Relaxed structures: R-3 ZnTiO3(10-14) on Pnma GdAlO3(100)

1 cell of ZnTiO3(10-14) on 1 of GdAlO3(100), with [1-210] along [001]; the film is strained by +2.9% and −0.6% in the plane and −0.7% along its normal. The learned potential PET-MAD placed the film on the substrate, for up to three pairs of terminations. DFT then relaxed up to 6 Å on each side of the interface, with the rest of the substrate held and the rest of the film rigid, and the same atoms of each slab alone.

The interface (14 Al, 14 Gd, 84 O, 14 Ti and 14 Zn atoms), relaxed in r2SCAN+rVV10:
140
Lattice="5.2143 0 0 0 7.4027 0 0 0 50.4" pbc="T T F"
O 3.56 0.119 6.721
O 3.559 3.584 6.718
Gd 2.772 5.554 7.4
O 0.436 1.851 7.451
Al 5.09 0.094 7.718
Al 5.089 3.608 7.717
O 4.982 5.552 7.674
Gd 2.644 1.854 7.777
O 1.509 3.995 8.661
O 1.51 7.107 8.662
O 4.163 0.312 9.265
O 4.161 3.387 9.262
Gd 0.113 5.552 9.998
O 2.172 1.851 10.158
Al 2.604 0.015 10.254
Al 2.604 3.687 10.254
O 3.027 5.552 10.335
Gd 5.171 1.851 10.559
O 1.098 4.015 11.372
O 1.098 7.088 11.372
O 3.677 0.315 11.825
O 3.678 3.385 11.823
Gd 2.558 5.552 12.69
O 0.397 1.851 12.823
Al 0 0 12.905
Al 0 3.701 12.905
O 4.817 5.552 12.987
Gd 2.657 1.851 13.12
O 1.489 4.001 14.035
O 1.489 7.103 14.035
O 4.096 0.3 14.414
O 4.096 3.401 14.414
Gd 0.05 5.552 15.329
Al 2.607 0 15.544
O 2.21 1.851 15.462
Al 2.607 3.701 15.544
O 3.004 5.552 15.626
Gd 5.165 1.851 15.759
O 1.118 4.001 16.674
O 1.118 7.103 16.674
O 3.725 0.3 17.053
O 3.725 3.401 17.053
Gd 2.558 5.552 17.968
O 0.397 1.851 18.101
Al 0 0 18.183
Al 0 3.701 18.183
O 4.817 5.552 18.265
Gd 2.657 1.851 18.399
O 1.508 3.99 19.288
O 1.49 7.115 19.308
O 4.086 0.288 19.7
O 4.106 3.401 19.717
Gd 0.043 5.575 20.581
O 2.232 1.853 20.778
Al 2.614 3.709 20.819
Al 2.594 7.39 20.847
O 3.003 5.547 20.9
Gd 5.152 1.815 21.051
O 1.113 4.013 21.87
O 1.067 7.125 21.92
O 3.691 0.253 22.389
O 3.705 3.428 22.452
O 0.303 1.882 23.321
Al 0.118 3.765 23.341
Gd 2.589 5.521 23.287
Al 5.186 7.373 23.51
O 4.829 5.521 23.598
Gd 2.515 1.807 23.693
O 1.578 7.186 24.419
O 1.562 3.853 24.466
O 4.07 0.615 25.088
O 3.1 5.515 25.9
O 1.532 1.713 26.057
Ti 2.343 7.151 26.185
Zn 2.301 3.596 26.287
Ti 5.01 1.317 26.577
Zn 4.872 5.139 26.606
O 4.271 3.073 26.745
O 0.636 6.819 26.938
O 3.409 0.439 27.631
O 1.249 4.22 27.839
O 0.41 1.591 28.552
O 4.012 5.128 28.603
Ti 4.908 3.28 28.862
Zn 4.914 6.936 28.932
Zn 2.305 1.112 29.156
Ti 2.309 4.755 29.303
O 3.18 2.89 29.535
O 1.592 6.458 29.607
O 0.695 3.834 30.32
O 3.886 0.191 30.527
O 3.004 4.989 31.231
O 1.405 1.147 31.259
Ti 2.283 6.689 31.547
Zn 2.306 2.916 31.624
Zn 4.883 4.54 31.901
Ti 4.905 0.765 31.977
O 4.182 2.465 32.299
O 0.568 6.31 32.269
O 3.303 7.263 33.012
O 1.277 3.62 33.211
O 0.397 1.014 33.927
O 4.012 4.575 33.954
Ti 4.89 2.715 34.243
Zn 4.913 6.344 34.319
Zn 2.276 0.565 34.597
Ti 2.298 4.193 34.673
O 3.175 2.335 34.965
O 1.575 5.893 34.995
O 0.696 3.288 35.707
O 3.884 7.048 35.907
O 3.004 4.442 36.623
O 1.405 0.6 36.65
Ti 2.283 6.143 36.939
Zn 2.306 2.37 37.015
Zn 4.883 3.994 37.293
Ti 4.905 0.219 37.369
O 4.182 1.918 37.691
O 0.568 5.764 37.66
O 3.303 6.716 38.403
O 1.256 3.082 38.607
O 0.389 0.454 39.324
O 3.985 4.031 39.391
Ti 4.873 2.158 39.622
Zn 4.884 5.802 39.729
Zn 2.251 7.355 39.962
Ti 2.262 3.67 40.091
O 3.144 1.755 40.287
O 1.535 5.364 40.396
O 0.678 2.701 41.093
O 3.795 6.542 41.25
O 2.868 3.799 42.068
Zn 2.386 1.685 42.225
O 1.306 0.035 42.254
Ti 2.127 5.602 42.451
Zn 4.748 3.415 42.567
Ti 4.653 7.047 42.776
O 4.179 1.424 43.037
O 0.467 5.099 43.043
O 3.283 6.171 43.722

The strained slab of R-3 ZnTiO3(10-14) alone (42 O, 14 Ti and 14 Zn atoms), relaxed in r2SCAN+rVV10:
70
Lattice="5.2143 0 0 0 7.4027 0 0 0 32" pbc="T T F"
O 3.876 0.745 6.737
O 1.489 1.81 7.417
O 2.988 5.491 7.431
Ti 2.515 7.27 7.684
Zn 2.42 3.49 7.886
Ti 5.042 1.302 8.005
Zn 4.787 5.218 8.226
O 0.638 6.879 8.216
O 4.302 3.112 8.388
O 3.37 0.374 9.21
O 1.281 4.212 9.361
O 0.417 1.542 10.057
O 4.034 5.152 10.174
Ti 4.909 3.242 10.363
Zn 4.916 6.96 10.5
Zn 2.279 1.111 10.735
Ti 2.296 4.752 10.833
O 3.189 2.88 11.065
O 1.572 6.457 11.133
O 0.709 3.828 11.843
O 3.865 0.204 12.073
O 1.397 1.146 12.797
O 2.997 4.988 12.769
Ti 2.275 6.689 13.085
Zn 2.298 2.916 13.162
Zn 4.876 4.539 13.439
Ti 4.897 0.764 13.515
O 4.174 2.464 13.837
O 0.56 6.309 13.807
O 3.295 7.262 14.55
O 1.269 3.619 14.749
O 0.389 1.013 15.465
O 4.004 4.574 15.492
Ti 4.883 2.714 15.781
Zn 4.905 6.344 15.857
Zn 2.268 0.565 16.135
Ti 2.29 4.193 16.211
O 3.167 2.335 16.503
O 1.567 5.892 16.533
O 0.688 3.287 17.245
O 3.876 7.048 17.445
O 1.397 0.6 18.188
O 2.997 4.441 18.16
Ti 2.275 6.142 18.477
Zn 2.298 2.369 18.553
Zn 4.876 3.993 18.831
Ti 4.897 0.218 18.907
O 4.174 1.918 19.229
O 0.56 5.763 19.198
O 3.295 6.715 19.941
O 1.248 3.082 20.145
O 0.382 0.453 20.862
O 3.977 4.03 20.929
Ti 4.865 2.158 21.16
Zn 4.876 5.801 21.267
Zn 2.243 7.354 21.5
Ti 2.254 3.669 21.629
O 3.136 1.754 21.825
O 1.527 5.364 21.934
O 0.67 2.7 22.631
O 3.788 6.542 22.788
O 2.86 3.798 23.606
O 1.298 0.035 23.792
Zn 2.378 1.684 23.763
Ti 2.119 5.601 23.989
Zn 4.74 3.415 24.105
Ti 4.646 7.047 24.314
O 4.172 1.423 24.575
O 0.46 5.098 24.581
O 3.275 6.171 25.261
